Relaxed structures: TiNb3Ga4

Biaxial strain was applied to TiNb3Ga4 in the (001) plane. Positive strain is tensile. Indices refer to the conventional cell of the ordered crystal (Pmm2). The atoms and the rest of the lattice relaxed, so that the only stress is the imposed one.

TiNb3Ga4 (Pmm2), +1% biaxial strain in the (001) plane, relaxed in r2SCAN:
{"group": "Pmm2", "cell": {"a": 3.564, "b": 3.784, "c": 9.853}, "sites": [["Ga", "1a", 0, 0, 0.2735], ["Ga", "1b", 0, 0.5, 0.435], ["Ga", "1c", 0.5, 0, 0.7788], ["Ga", "1d", 0.5, 0.5, 0.9383], ["Nb", "1b", 0, 0.5, 0.7035], ["Nb", "1c", 0.5, 0, 0.5097], ["Nb", "1d", 0.5, 0.5, 0.2051], ["Ti", "1a", 0, 0, 0.0091]]}

TiNb3Ga4 (Pmm2), +1% biaxial strain in the (001) plane, relaxed in PBEsol:
{"group": "Pmm2", "cell": {"a": 3.524, "b": 3.772, "c": 9.809}, "sites": [["Ga", "1a", 0, 0, 0.2735], ["Ga", "1b", 0, 0.5, 0.4351], ["Ga", "1c", 0.5, 0, 0.7787], ["Ga", "1d", 0.5, 0.5, 0.9384], ["Nb", "1b", 0, 0.5, 0.703], ["Nb", "1c", 0.5, 0, 0.51], ["Nb", "1d", 0.5, 0.5, 0.2047], ["Ti", "1a", 0, 0, 0.0096]]}

TiNb3Ga4 (Pmm2), +2% biaxial strain in the (001) plane, relaxed in r2SCAN:
{"group": "Pmm2", "cell": {"a": 3.599, "b": 3.821, "c": 9.794}, "sites": [["Ga", "1a", 0, 0, 0.2727], ["Ga", "1b", 0, 0.5, 0.436], ["Ga", "1c", 0.5, 0, 0.778], ["Ga", "1d", 0.5, 0.5, 0.9388], ["Nb", "1b", 0, 0.5, 0.7058], ["Nb", "1c", 0.5, 0, 0.5075], ["Nb", "1d", 0.5, 0.5, 0.2074], ["Ti", "1a", 0, 0, 0.0068]]}

TiNb3Ga4 (Pmm2), +2% biaxial strain in the (001) plane, relaxed in PBEsol:
{"group": "Pmm2", "cell": {"a": 3.559, "b": 3.809, "c": 9.75}, "sites": [["Ga", "1a", 0, 0, 0.2727], ["Ga", "1b", 0, 0.5, 0.436], ["Ga", "1c", 0.5, 0, 0.7779], ["Ga", "1d", 0.5, 0.5, 0.939], ["Nb", "1b", 0, 0.5, 0.7053], ["Nb", "1c", 0.5, 0, 0.5078], ["Nb", "1d", 0.5, 0.5, 0.2071], ["Ti", "1a", 0, 0, 0.0073]]}

TiNb3Ga4 (Pmm2), +3% biaxial strain in the (001) plane, relaxed in r2SCAN:
{"group": "Pmm2", "cell": {"a": 3.634, "b": 3.859, "c": 9.739}, "sites": [["Ga", "1a", 0, 0, 0.2719], ["Ga", "1b", 0, 0.5, 0.437], ["Ga", "1c", 0.5, 0, 0.7771], ["Ga", "1d", 0.5, 0.5, 0.9395], ["Nb", "1b", 0, 0.5, 0.7082], ["Nb", "1c", 0.5, 0, 0.5051], ["Nb", "1d", 0.5, 0.5, 0.2098], ["Ti", "1a", 0, 0, 0.0045]]}

TiNb3Ga4 (Pmm2), +3% biaxial strain in the (001) plane, relaxed in PBEsol:
{"group": "Pmm2", "cell": {"a": 3.594, "b": 3.847, "c": 9.694}, "sites": [["Ga", "1a", 0, 0, 0.2718], ["Ga", "1b", 0, 0.5, 0.437], ["Ga", "1c", 0.5, 0, 0.7771], ["Ga", "1d", 0.5, 0.5, 0.9396], ["Nb", "1b", 0, 0.5, 0.7077], ["Nb", "1c", 0.5, 0, 0.5054], ["Nb", "1d", 0.5, 0.5, 0.2095], ["Ti", "1a", 0, 0, 0.0049]]}

TiNb3Ga4 (Pmm2), +3% biaxial strain in the (001) plane, other dimensions held, relaxed in r2SCAN:
{"group": "Pmm2", "cell": {"a": 3.634, "b": 3.859, "c": 9.917}, "sites": [["Ga", "1a", 0, 0, 0.2728], ["Ga", "1b", 0, 0.5, 0.4362], ["Ga", "1c", 0.5, 0, 0.7775], ["Ga", "1d", 0.5, 0.5, 0.9388], ["Nb", "1b", 0, 0.5, 0.7053], ["Nb", "1c", 0.5, 0, 0.5078], ["Nb", "1d", 0.5, 0.5, 0.2073], ["Ti", "1a", 0, 0, 0.0073]]}

TiNb3Ga4 (Pmm2), +3% biaxial strain in the (001) plane, other dimensions held, relaxed in PBEsol:
{"group": "Pmm2", "cell": {"a": 3.594, "b": 3.847, "c": 9.872}, "sites": [["Ga", "1a", 0, 0, 0.2728], ["Ga", "1b", 0, 0.5, 0.4362], ["Ga", "1c", 0.5, 0, 0.7774], ["Ga", "1d", 0.5, 0.5, 0.9389], ["Nb", "1b", 0, 0.5, 0.7048], ["Nb", "1c", 0.5, 0, 0.508], ["Nb", "1d", 0.5, 0.5, 0.207], ["Ti", "1a", 0, 0, 0.0078]]}
